Relaxed structures from a DFT study of these cases:
- a layer of atomic O on the Si-terminated CoSi2(111) surface; 4.0 O atoms/nm²
- subsurface interstitial O under the Si-terminated CoSi2(111) surface
- inward diffusion of O at the Si-terminated CoSi2(111) surface
- outward diffusion of O at the Si-terminated CoSi2(111) surface
- the transition state for diffusion of O into the Si-terminated CoSi2(111) surface

They can include metastable forms, forms that only their symmetry keeps from distorting, and reference structures, such as a clean host or a free molecule. Many lattices were held, and may come from another functional. Learned potentials proposed many of the starting structures, and made any amorphous part.

A slab (16 Co, 2 O and 32 Si atoms), relaxed in rev-vdW-DF2 with the first 12 atoms held:
50
Lattice="7.5604 0 0 -3.7802 6.5475 0 0 0 24.3" pbc="T T F"
Si 0 2.183 5.5
Si 3.78 2.183 5.5
Si -1.89 5.456 5.5
Si 1.89 5.456 5.5
Co 1.89 1.091 6.272
Co 5.67 1.091 6.272
Co 0 4.365 6.272
Co 3.78 4.365 6.272
Si 0 0 7.043
Si 3.78 0 7.043
Si -1.89 3.274 7.043
Si 1.89 3.274 7.043
Si 1.885 1.091 8.564
Si 5.666 1.091 8.564
Si -0.001 4.368 8.561
Si 3.779 4.368 8.561
Co 3.774 0 9.369
Co 7.554 0 9.369
Co -1.891 3.277 9.359
Co 1.89 3.277 9.359
Si -0.002 2.186 10.111
Si 3.778 2.186 10.111
Si -1.894 5.454 10.132
Si 1.886 5.454 10.132
Si -1.888 3.273 11.666
Si 1.892 3.273 11.666
Si -0.011 6.534 11.682
Si 3.769 6.534 11.682
Co 0.004 2.188 12.423
Co 3.784 2.188 12.423
Co -1.906 5.44 12.455
Co 1.874 5.44 12.455
Si 1.898 1.079 13.186
Si 5.678 1.079 13.186
Si -0.018 4.366 13.266
Si 3.762 4.366 13.266
Si 0.024 2.172 14.694
Si 3.805 2.172 14.694
Si -1.895 5.39 14.765
Si 1.886 5.39 14.765
Co 1.904 1.076 15.483
Co 5.684 1.076 15.483
Co -0.071 4.345 15.622
Co 3.709 4.345 15.622
Si -0.001 0.049 16.138
Si 3.779 0.049 16.138
Si 1.891 3.157 16.361
Si 5.671 3.157 16.362
O 0.758 3.747 17.355
O 4.538 3.747 17.355

A slab (16 Co, 2 O and 32 Si atoms), relaxed in rev-vdW-DF2 with the first 12 atoms held:
50
Lattice="7.5604 0 0 -3.7802 6.5475 0 0 0 24.3" pbc="T T F"
Si 0 2.183 5.5
Si 3.78 2.183 5.5
Si -1.89 5.456 5.5
Si 1.89 5.456 5.5
Co 1.89 1.091 6.272
Co 5.67 1.091 6.272
Co 0 4.365 6.272
Co 3.78 4.365 6.272
Si 0 0 7.043
Si 3.78 0 7.043
Si -1.89 3.274 7.043
Si 1.89 3.274 7.043
Si 1.882 1.1 8.558
Si 5.673 1.09 8.555
Si 0.005 4.356 8.556
Si 3.78 4.372 8.569
Co 0.001 6.544 9.33
Co -0.007 0.03 9.403
Co -1.87 3.257 9.374
Co 1.882 3.274 9.373
Si 3.78 2.178 10.088
Si -1.886 5.454 10.075
Si 1.881 5.46 10.124
Si 0.013 2.198 10.224
Si -0.034 6.517 11.633
Si -0.017 0.063 11.717
Si -1.845 3.241 11.689
Si 1.885 3.289 11.675
Co 3.797 2.151 12.375
Co -1.926 5.424 12.363
Co 1.851 5.486 12.438
Co 0.059 2.26 12.665
Si 3.726 4.343 13.123
Si 1.929 1.051 13.198
Si 5.698 1.109 13.236
Si -0.023 4.441 13.336
Si 3.83 2.145 14.622
Si -2.04 5.37 14.6
Si 1.813 5.573 14.755
Si 0.187 2.168 15.014
Co 3.652 4.343 15.432
Co 2.038 0.805 15.459
Co 5.755 1.248 15.566
Co -0.208 4.888 15.764
Si 3.737 6.48 16.096
Si 5.545 3.394 16.17
O 0.72 3.208 16.407
Si 2.394 2.98 16.517
Si 3.965 0.415 16.654
O 2.73 1.546 17.369

A slab (16 Co, 2 O and 32 Si atoms), relaxed in rev-vdW-DF2 with the first 12 atoms held:
50
Lattice="7.5604 0 0 -3.7802 6.5475 0 0 0 24.3" pbc="T T F"
Si 0 2.183 5.5
Si 3.78 2.183 5.5
Si -1.89 5.456 5.5
Si 1.89 5.456 5.5
Co 1.89 1.091 6.272
Co 5.67 1.091 6.272
Co 0 4.365 6.272
Co 3.78 4.365 6.272
Si 0 0 7.043
Si 3.78 0 7.043
Si -1.89 3.274 7.043
Si 1.89 3.274 7.043
Si 1.884 1.087 8.562
Si 5.671 1.089 8.566
Si -0.002 4.364 8.562
Si 3.778 4.373 8.564
Co -0.003 0.005 9.388
Co -1.891 3.277 9.358
Co 1.885 3.272 9.353
Co -0.004 6.541 9.358
Si -0.001 2.19 10.138
Si 3.775 2.182 10.09
Si -1.889 5.456 10.145
Si 1.886 5.451 10.132
Si 0.005 0.006 11.703
Si -1.887 3.287 11.665
Si 1.887 3.269 11.66
Si 0.005 6.531 11.667
Co 3.79 2.178 12.383
Co -0.013 2.228 12.466
Co -1.866 5.444 12.476
Co 1.881 5.434 12.453
Si 1.876 1.09 13.189
Si 5.685 1.079 13.209
Si 3.795 4.363 13.216
Si -0.001 4.386 13.35
Si 3.782 2.158 14.629
Si 1.9 5.411 14.743
Si 0.007 2.236 14.78
Si -1.822 5.44 14.817
Co 1.839 1.09 15.436
Co 5.668 1.075 15.516
Co 3.795 4.304 15.528
Co 0.016 4.43 15.801
Si 3.744 6.496 16.075
Si 5.617 3.219 16.206
Si 3.759 0.284 16.433
Si 2.345 3.051 16.721
O 2.74 1.456 17.315
O 1.016 3.713 17.342

A slab (16 Co, 2 O and 32 Si atoms), relaxed in rev-vdW-DF2 with the first 12 atoms held:
50
Lattice="7.5604 0 0 -3.7802 6.5475 0 0 0 24.3" pbc="T T F"
Si 0 2.183 5.5
Si 3.78 2.183 5.5
Si -1.89 5.456 5.5
Si 1.89 5.456 5.5
Co 1.89 1.091 6.272
Co 5.67 1.091 6.272
Co 0 4.365 6.272
Co 3.78 4.365 6.272
Si 0 0 7.043
Si 3.78 0 7.043
Si -1.89 3.274 7.043
Si 1.89 3.274 7.043
Si 1.902 1.08 8.56
Si 5.667 1.087 8.566
Si -0.005 4.365 8.566
Si 3.765 4.372 8.553
Co 1.897 3.267 9.354
Co 5.633 3.289 9.356
Co -3.77 6.54 9.356
Co 0.007 6.539 9.389
Si -0.021 2.193 10.075
Si 3.774 2.174 10.182
Si 1.917 5.438 10.159
Si -1.887 5.456 10.192
Si 1.914 3.256 11.656
Si 5.608 3.298 11.676
Si -3.746 6.519 11.658
Si 0.056 6.503 11.684
Co -0.115 2.24 12.293
Co 3.757 2.136 12.538
Co 1.94 5.42 12.487
Co -1.854 5.472 12.55
Si 5.667 1.072 13.273
Si 3.829 4.335 13.29
Si 0.023 4.361 13.303
Si 2.24 0.872 13.587
O 0.809 1.696 13.844
Si 2.003 5.416 14.767
Si 3.896 2.123 14.908
Si -1.739 5.396 14.957
Si 0.207 2.06 15.38
Co 5.797 1.034 15.617
Co 3.882 4.298 15.586
Co 0.169 4.255 15.655
Co 2.177 0.905 16.164
Si -1.8 3.218 16.285
Si 0.333 6.331 16.429
Si 3.849 6.372 16.416
Si 2.086 3.352 16.567
O 2.19 2.128 17.649

A slab (16 Co, 2 O and 32 Si atoms), relaxed in rev-vdW-DF2 with the first 12 atoms held:
50
Lattice="7.5604 0 0 -3.7802 6.5475 0 0 0 24.3" pbc="T T F"
Si 0 2.183 5.5
Si 3.78 2.183 5.5
Si -1.89 5.456 5.5
Si 1.89 5.456 5.5
Co 1.89 1.091 6.272
Co 5.67 1.091 6.272
Co 0 4.365 6.272
Co 3.78 4.365 6.272
Si 0 0 7.043
Si 3.78 0 7.043
Si -1.89 3.274 7.043
Si 1.89 3.274 7.043
Si 1.89 1.09 8.56
Si 5.671 1.094 8.561
Si -0.001 4.364 8.557
Si 3.782 4.364 8.557
Co -1.89 3.274 9.384
Co 1.89 3.277 9.365
Co -3.777 6.547 9.365
Co -0.002 6.547 9.365
Si -1.89 5.449 10.141
Si 1.89 5.47 10.126
Si -0.002 2.182 10.155
Si 3.783 2.181 10.156
Si 3.805 0.001 11.655
Si 7.537 0 11.655
Si 5.671 3.263 11.697
Si 1.89 3.352 11.659
Co -1.89 5.421 12.412
Co 0.006 2.182 12.495
Co 3.775 2.182 12.495
Co 1.89 5.472 12.464
Si 1.89 1.176 12.906
Si 5.67 1.098 13.27
Si -0.001 4.341 13.274
Si 3.783 4.341 13.275
O 1.891 0.107 14.21
Si 1.891 5.445 14.749
Si 0.016 2.197 14.833
Si 3.765 2.197 14.833
Si -1.889 5.316 15.25
Co 5.671 1.062 15.582
Co 0.03 4.338 15.598
Co 3.752 4.338 15.598
Co 1.891 1.054 15.975
Si 5.672 3.149 16.325
Si 0.142 6.449 16.376
Si 3.64 6.45 16.377
Si 1.891 3.426 16.498
O 1.889 2.127 17.502

A slab (16 Co, 2 O and 32 Si atoms), relaxed in rev-vdW-DF2 with the first 12 atoms held:
50
Lattice="7.5604 0 0 -3.7802 6.5475 0 0 0 24.3" pbc="T T F"
Si 0 2.183 5.5
Si 3.78 2.183 5.5
Si -1.89 5.456 5.5
Si 1.89 5.456 5.5
Co 1.89 1.091 6.272
Co 5.67 1.091 6.272
Co 0 4.365 6.272
Co 3.78 4.365 6.272
Si 0 0 7.043
Si 3.78 0 7.043
Si -1.89 3.274 7.043
Si 1.89 3.274 7.043
Si 1.89 1.103 8.559
Si 5.67 1.092 8.557
Si 0.008 4.354 8.561
Si 3.773 4.354 8.561
Co 3.79 0.009 9.352
Co 7.551 0.009 9.352
Co 1.89 3.273 9.384
Co 5.67 3.256 9.393
Si -1.89 5.471 10.008
Si 1.89 5.459 10.125
Si 0.01 2.169 10.173
Si 3.77 2.169 10.174
Si 5.67 3.122 11.696
Si 1.89 3.297 11.681
Si 0.001 6.519 11.663
Si 3.779 6.518 11.663
Co -1.89 5.302 12.264
Co 0.04 2.144 12.539
Co 3.74 2.145 12.539
Co 1.89 5.48 12.461
Si 1.89 0.999 12.992
Si 0.024 4.349 13.222
Si 3.755 4.349 13.222
Si 5.67 1.107 13.293
O 1.89 0.324 14.575
Si -1.891 5.175 14.614
Si 1.889 5.536 14.752
Si 0.02 2.283 14.874
Si 3.758 2.283 14.874
Co 5.669 1.164 15.603
Co 0.01 4.449 15.578
Co 3.769 4.45 15.578
Co 1.889 1.32 16.184
Si -1.891 3.328 16.307
Si 0.123 6.543 16.388
Si 3.655 6.544 16.388
Si 1.89 3.635 16.56
O 1.89 2.42 17.667

A slab (16 Co, 2 O and 32 Si atoms), relaxed in rev-vdW-DF2 with the first 12 atoms held:
50
Lattice="7.5604 0 0 -3.7802 6.5475 0 0 0 24.3" pbc="T T F"
Si 0 2.183 5.5
Si 3.78 2.183 5.5
Si -1.89 5.456 5.5
Si 1.89 5.456 5.5
Co 1.89 1.091 6.272
Co 5.67 1.091 6.272
Co 0 4.365 6.272
Co 3.78 4.365 6.272
Si 0 0 7.043
Si 3.78 0 7.043
Si -1.89 3.274 7.043
Si 1.89 3.274 7.043
Si 1.879 1.082 8.557
Si 5.676 1.086 8.561
Si 0 4.364 8.553
Si 3.781 4.37 8.56
Co -1.877 3.281 9.377
Co 1.876 3.271 9.357
Co -0.008 6.533 9.36
Co 3.778 6.543 9.383
Si 3.776 2.18 10.041
Si 1.882 5.449 10.131
Si 0.003 2.178 10.169
Si -1.892 5.462 10.181
Si -1.813 3.325 11.683
Si 1.886 3.277 11.662
Si 0.002 6.539 11.668
Si 3.735 6.514 11.678
Co 3.867 2.23 12.305
Co 0.008 2.153 12.526
Co 1.855 5.429 12.466
Co -1.906 5.482 12.546
Si 1.916 1.107 12.974
Si 5.662 1.065 13.227
Si 3.76 4.366 13.243
Si -0.032 4.343 13.289
O 2.47 1.474 14.555
Si 3.961 2.292 14.649
Si 1.82 5.426 14.742
Si -0.106 2.122 14.858
Si -1.992 5.418 14.905
Co 5.565 1.048 15.587
Co -0.043 4.299 15.599
Co 3.668 4.291 15.604
Co 1.674 0.921 16.199
Si 5.608 3.253 16.303
Si 0.035 6.39 16.394
Si 3.547 6.387 16.354
Si 1.802 3.491 16.617
O 1.855 2.189 17.59

A slab (16 Co, 2 O and 32 Si atoms), relaxed in rev-vdW-DF2 with the first 12 atoms held:
50
Lattice="7.5604 0 0 -3.7802 6.5475 0 0 0 24.3" pbc="T T F"
Si 0 2.183 5.5
Si 3.78 2.183 5.5
Si -1.89 5.456 5.5
Si 1.89 5.456 5.5
Co 1.89 1.091 6.272
Co 5.67 1.091 6.272
Co 0 4.365 6.272
Co 3.78 4.365 6.272
Si 0 0 7.043
Si 3.78 0 7.043
Si -1.89 3.274 7.043
Si 1.89 3.274 7.043
Si 5.695 1.105 8.538
Si 3.837 4.324 8.529
Si 1.879 1.101 8.553
Si -0.021 4.352 8.554
Co 3.724 0.047 9.318
Co 1.858 3.272 9.396
Co 5.666 3.255 9.437
Co -3.767 6.547 9.387
Si 2.108 5.33 10.029
Si -0.007 2.168 10.222
Si 3.723 2.235 10.225
Si -1.923 5.454 10.21
O 0.997 6.155 10.978
Si 0.031 0.006 11.732
Si 1.855 3.272 11.746
Si 5.617 3.277 11.759
Si 3.487 0.17 11.892
Co -0.052 2.182 12.551
Co 3.713 2.211 12.59
Co -1.919 5.46 12.56
Co 1.926 5.458 12.614
Si 5.617 1.149 13.425
Si -0.046 4.371 13.375
Si 3.757 4.388 13.39
Si 1.783 1.122 13.488
Si 1.857 5.497 14.849
Si -0.054 2.218 14.89
Si 3.708 2.217 14.905
Si -1.936 5.489 14.905
Co 5.615 1.146 15.719
Co -0.024 4.376 15.668
Co 3.718 4.379 15.697
Co 1.828 1.067 15.822
Si 5.628 3.321 16.37
Si 0.024 6.508 16.383
Si 3.639 6.51 16.398
Si 1.838 3.433 16.571
O 1.831 2.089 17.489

A slab (16 Co, 2 O and 32 Si atoms), relaxed in rev-vdW-DF2 with the first 12 atoms held:
50
Lattice="7.5604 0 0 -3.7802 6.5475 0 0 0 24.3" pbc="T T F"
Si 0 2.183 5.5
Si 3.78 2.183 5.5
Si -1.89 5.456 5.5
Si 1.89 5.456 5.5
Co 1.89 1.091 6.272
Co 5.67 1.091 6.272
Co 0 4.365 6.272
Co 3.78 4.365 6.272
Si 0 0 7.043
Si 3.78 0 7.043
Si -1.89 3.274 7.043
Si 1.89 3.274 7.043
Si 1.87 1.08 8.552
Si 5.634 1.123 8.564
Si 3.811 4.339 8.559
Si 0.003 4.367 8.562
Co 3.721 6.541 9.299
Co 3.739 0.01 9.407
Co -1.845 3.291 9.44
Co 1.908 3.266 9.38
Si 0.068 2.146 10.15
Si 1.848 5.447 10.098
Si -1.949 5.496 10.128
Si 3.799 2.2 10.173
Si 3.657 6.478 11.539
Si 3.814 0.132 11.721
Si -1.713 2.979 11.654
Si 1.993 3.269 11.674
Co 1.844 5.476 12.422
Co 3.91 2.279 12.535
Co 0.34 1.864 12.553
O -1.15 4.29 12.588
Co -2.044 5.946 12.57
Si 3.764 4.467 13.232
Si 5.789 1.105 13.303
Si 0.35 4.134 13.372
Si 2.188 1.257 13.658
Si 2.036 5.601 14.763
Si 0.227 2.234 14.932
Si 4.001 2.36 14.873
Si -1.68 5.692 14.982
Co 3.956 4.544 15.504
Co 5.853 1.218 15.597
Co 0.203 4.454 15.578
Co 2.146 1.238 15.986
Si -1.707 3.419 16.242
Si 4.071 0.013 16.375
Si 0.126 0.073 16.357
Si 2.112 3.616 16.486
O 2.175 2.393 17.55

A slab (16 Co, 2 O and 32 Si atoms), relaxed in rev-vdW-DF2 with the first 12 atoms held:
50
Lattice="7.5604 0 0 -3.7802 6.5475 0 0 0 24.3" pbc="T T F"
Si 0 2.183 5.5
Si 3.78 2.183 5.5
Si -1.89 5.456 5.5
Si 1.89 5.456 5.5
Co 1.89 1.091 6.272
Co 5.67 1.091 6.272
Co 0 4.365 6.272
Co 3.78 4.365 6.272
Si 0 0 7.043
Si 3.78 0 7.043
Si -1.89 3.274 7.043
Si 1.89 3.274 7.043
Si 1.86 1.106 8.533
Si 3.793 4.437 8.534
Si 5.694 1.076 8.554
Si -0.007 4.35 8.556
Co -0.021 6.484 9.321
Co 0.021 0.006 9.418
Co -1.871 3.24 9.414
Co 1.884 3.29 9.388
Si 3.778 2.367 9.93
Si 0.023 2.176 10.22
Si -1.905 5.379 10.222
Si 1.906 5.439 10.188
O 3.581 1.089 11.001
Si 1.881 3.3 11.73
Si -3.746 6.495 11.733
Si 5.681 3.225 11.762
Si -0.002 6.245 11.915
Co 1.915 5.444 12.525
Co 0.051 2.102 12.552
Co -1.889 5.388 12.575
Co 3.739 2.191 12.674
Si 5.69 1.068 13.381
Si 0.012 4.233 13.4
Si 3.784 4.323 13.39
Si 1.882 0.99 13.501
Si 1.899 5.423 14.825
Si 0.03 2.1 14.897
Si 3.751 2.139 14.919
Si -1.891 5.401 14.918
Co 5.669 1.062 15.679
Co 0.034 4.279 15.666
Co 3.759 4.299 15.699
Co 1.889 0.967 15.869
Si 5.681 3.231 16.354
Si 0.098 6.408 16.383
Si 3.679 6.426 16.403
Si 1.892 3.35 16.585
O 1.888 2.013 17.512

A slab (16 Co, 2 O and 32 Si atoms), relaxed in rev-vdW-DF2 with the first 12 atoms held:
50
Lattice="7.5604 0 0 -3.7802 6.5475 0 0 0 24.3" pbc="T T F"
Si 0 2.183 5.5
Si 3.78 2.183 5.5
Si -1.89 5.456 5.5
Si 1.89 5.456 5.5
Co 1.89 1.091 6.272
Co 5.67 1.091 6.272
Co 0 4.365 6.272
Co 3.78 4.365 6.272
Si 0 0 7.043
Si 3.78 0 7.043
Si -1.89 3.274 7.043
Si 1.89 3.274 7.043
Si 1.898 1.099 8.558
Si 5.668 1.089 8.556
Si 0.001 4.372 8.569
Si 3.776 4.356 8.556
Co 3.78 6.544 9.331
Co 3.788 0.029 9.403
Co 1.899 3.273 9.373
Co 5.651 3.256 9.374
Si 0.001 2.178 10.088
Si -1.894 5.454 10.075
Si 1.9 5.46 10.125
Si 3.768 2.197 10.223
Si -3.744 6.516 11.633
Si 3.799 0.062 11.717
Si 5.627 3.24 11.688
Si 1.896 3.288 11.675
Co -0.015 2.149 12.375
Co -1.852 5.422 12.363
Co 1.931 5.485 12.438
Co 3.724 2.259 12.663
Si 0.056 4.342 13.123
Si 1.854 1.05 13.197
Si 5.644 1.108 13.236
Si 3.806 4.44 13.336
Si -0.045 2.144 14.621
Si -1.737 5.369 14.601
Si 1.971 5.57 14.754
Si 3.599 2.17 15.014
Co 0.132 4.341 15.432
Co 1.747 0.805 15.457
Co 5.591 1.246 15.565
Co 3.991 4.884 15.763
Si 0.047 6.479 16.094
Si -1.761 3.392 16.17
O 3.064 3.203 16.412
Si 1.39 2.978 16.518
Si -0.18 0.413 16.652
O 1.05 1.544 17.37

A slab (16 Co, 2 O and 32 Si atoms), relaxed in rev-vdW-DF2 with the first 12 atoms held:
50
Lattice="7.5604 0 0 -3.7802 6.5475 0 0 0 24.3" pbc="T T F"
Si 0 2.183 5.5
Si 3.78 2.183 5.5
Si -1.89 5.456 5.5
Si 1.89 5.456 5.5
Co 1.89 1.091 6.272
Co 5.67 1.091 6.272
Co 0 4.365 6.272
Co 3.78 4.365 6.272
Si 0 0 7.043
Si 3.78 0 7.043
Si -1.89 3.274 7.043
Si 1.89 3.274 7.043
Si 1.88 1.085 8.559
Si 5.674 1.086 8.559
Si 0 4.363 8.555
Si 3.775 4.364 8.563
Co -1.879 3.273 9.369
Co 1.871 3.266 9.372
Co -0.006 6.541 9.359
Co 3.775 6.543 9.372
Si 3.778 2.181 10.074
Si 1.879 5.452 10.132
Si -0.007 2.169 10.177
Si -1.892 5.458 10.151
Si 3.785 0.028 11.665
Si -1.837 3.307 11.673
Si 1.853 3.264 11.675
Si 3.736 6.509 11.665
Co 3.831 2.258 12.359
Co 1.851 5.438 12.461
Co -1.887 5.489 12.487
Co -0.035 2.116 12.552
Si 1.901 1.111 13.036
Si -0.021 4.327 13.23
Si 3.76 4.401 13.231
Si 5.601 1.062 13.262
O 2.371 1.528 14.652
Si 3.873 2.356 14.694
Si 1.798 5.426 14.737
Si -1.902 5.306 14.76
Si -0.161 1.988 14.893
Co -0.02 4.193 15.526
Co 5.413 1.034 15.635
Co 3.741 4.433 15.659
Co 1.44 0.561 16.122
Si 5.621 3.208 16.292
Si -0.036 6.28 16.358
Si 1.849 3.446 16.503
Si 3.223 6.406 16.616
O 1.903 2.033 17.287

A slab (16 Co, 2 O and 32 Si atoms), relaxed in rev-vdW-DF2 with the first 12 atoms held:
50
Lattice="7.5604 0 0 -3.7802 6.5475 0 0 0 24.3" pbc="T T F"
Si 0 2.183 5.5
Si 3.78 2.183 5.5
Si -1.89 5.456 5.5
Si 1.89 5.456 5.5
Co 1.89 1.091 6.272
Co 5.67 1.091 6.272
Co 0 4.365 6.272
Co 3.78 4.365 6.272
Si 0 0 7.043
Si 3.78 0 7.043
Si -1.89 3.274 7.043
Si 1.89 3.274 7.043
Si 1.887 1.086 8.562
Si 5.668 1.094 8.568
Si -0.005 4.372 8.561
Si 3.784 4.367 8.561
Co 1.887 3.275 9.341
Co -1.887 3.286 9.369
Co -0.007 6.546 9.379
Co 3.779 6.542 9.363
Si 0.003 2.183 10.112
Si 3.777 2.191 10.114
Si 1.89 5.452 10.124
Si -1.896 5.46 10.18
Si 1.889 3.277 11.646
Si 3.763 -0.001 11.691
Si -1.889 3.3 11.682
Si 3.78 6.535 11.673
Co 0.014 2.18 12.411
Co 3.77 2.21 12.416
Co 1.883 5.432 12.436
Co -1.91 5.472 12.532
Si 5.669 1.076 13.16
Si 1.91 1.11 13.266
Si -0.02 4.364 13.261
Si 3.77 4.384 13.308
Si 0.007 2.169 14.655
Si 3.85 2.205 14.663
Si 1.87 5.4 14.732
Si -1.935 5.51 14.848
Co 5.676 1.096 15.456
Co 2.04 1.168 15.615
Co -0.034 4.324 15.607
Co 3.788 4.422 15.697
Si 0.118 6.5 16.141
Si 5.676 3.219 16.171
Si 7.472 0.122 16.388
O 2.747 2.94 16.76
Si 1.108 2.938 16.886
O 0.869 1.237 17.359

A slab (16 Co, 2 O and 32 Si atoms), relaxed in rev-vdW-DF2 with the first 12 atoms held:
50
Lattice="7.5604 0 0 -3.7802 6.5475 0 0 0 24.3" pbc="T T F"
Si 0 2.183 5.5
Si 3.78 2.183 5.5
Si -1.89 5.456 5.5
Si 1.89 5.456 5.5
Co 1.89 1.091 6.272
Co 5.67 1.091 6.272
Co 0 4.365 6.272
Co 3.78 4.365 6.272
Si 0 0 7.043
Si 3.78 0 7.043
Si -1.89 3.274 7.043
Si 1.89 3.274 7.043
Si 1.895 1.117 8.55
Si 5.676 1.084 8.558
Si 3.82 4.348 8.559
Si -0.041 4.374 8.562
Co 1.872 3.326 9.305
Co 3.755 0.027 9.404
Co 5.679 3.22 9.444
Co -3.756 6.535 9.374
Si 3.716 2.212 10.139
Si 1.884 5.499 10.095
Si 0.073 2.142 10.157
Si -1.891 5.43 10.17
Si 1.894 3.429 11.546
Si -1.547 3.269 11.654
Si -3.71 6.473 11.668
Si -0.097 6.467 11.719
Co 1.861 5.511 12.415
Co -1.906 5.297 12.529
Co 0.451 2.057 12.563
Co 3.281 2.082 12.592
O 5.163 2.127 12.593
Si 3.694 4.339 13.229
Si 0.061 4.279 13.285
Si 6.063 0.922 13.375
Si 1.894 0.735 13.641
Si 1.857 5.295 14.747
Si 0.093 1.993 14.918
Si -1.92 5.193 14.896
Si 3.685 1.899 14.975
Co 3.699 4.095 15.506
Co 5.688 0.907 15.587
Co 0.024 4.15 15.575
Co 1.852 0.745 15.98
Si 5.65 3.059 16.223
Si 3.647 6.196 16.328
Si 0.125 6.258 16.364
Si 1.873 3.185 16.503
O 1.872 1.922 17.531

A slab (16 Co, 2 O and 32 Si atoms), relaxed in rev-vdW-DF2 with the first 12 atoms held:
50
Lattice="7.5604 0 0 -3.7802 6.5475 0 0 0 24.3" pbc="T T F"
Si 0 2.183 5.5
Si 3.78 2.183 5.5
Si -1.89 5.456 5.5
Si 1.89 5.456 5.5
Co 1.89 1.091 6.272
Co 5.67 1.091 6.272
Co 0 4.365 6.272
Co 3.78 4.365 6.272
Si 0 0 7.043
Si 3.78 0 7.043
Si -1.89 3.274 7.043
Si 1.89 3.274 7.043
Si 1.887 1.091 8.561
Si 5.681 1.085 8.562
Si -0.025 4.367 8.555
Si 3.777 4.368 8.565
Co 1.853 3.289 9.347
Co 0.005 6.538 9.348
Co 5.667 3.267 9.368
Co -3.765 6.546 9.39
Si 3.754 2.19 10.082
Si -0.009 2.182 10.189
Si -1.863 5.438 10.179
Si 1.899 5.458 10.165
Si 0.031 6.503 11.636
Si 1.82 3.312 11.662
Si 5.673 3.263 11.68
Si -3.713 6.524 11.686
Co 3.621 2.21 12.306
Co -0.025 2.167 12.546
Co -1.834 5.447 12.525
Co 1.939 5.479 12.509
Si 3.816 4.348 13.271
Si 0.057 4.366 13.308
Si 1.853 1.055 13.357
Si 6.018 0.908 13.558
O 4.487 1.551 13.836
Si 0.16 2.173 14.895
Si -1.766 5.438 14.851
Si 2.058 5.397 14.866
Si 3.972 2.025 15.383
Co 3.924 4.224 15.593
Co 0.162 4.337 15.609
Co 1.978 0.995 15.802
Co 6.014 0.978 15.988
Si -1.684 3.254 16.384
Si 2 3.36 16.503
Si -3.602 6.241 16.495
Si 0.257 6.382 16.495
O 2.014 2.075 17.494
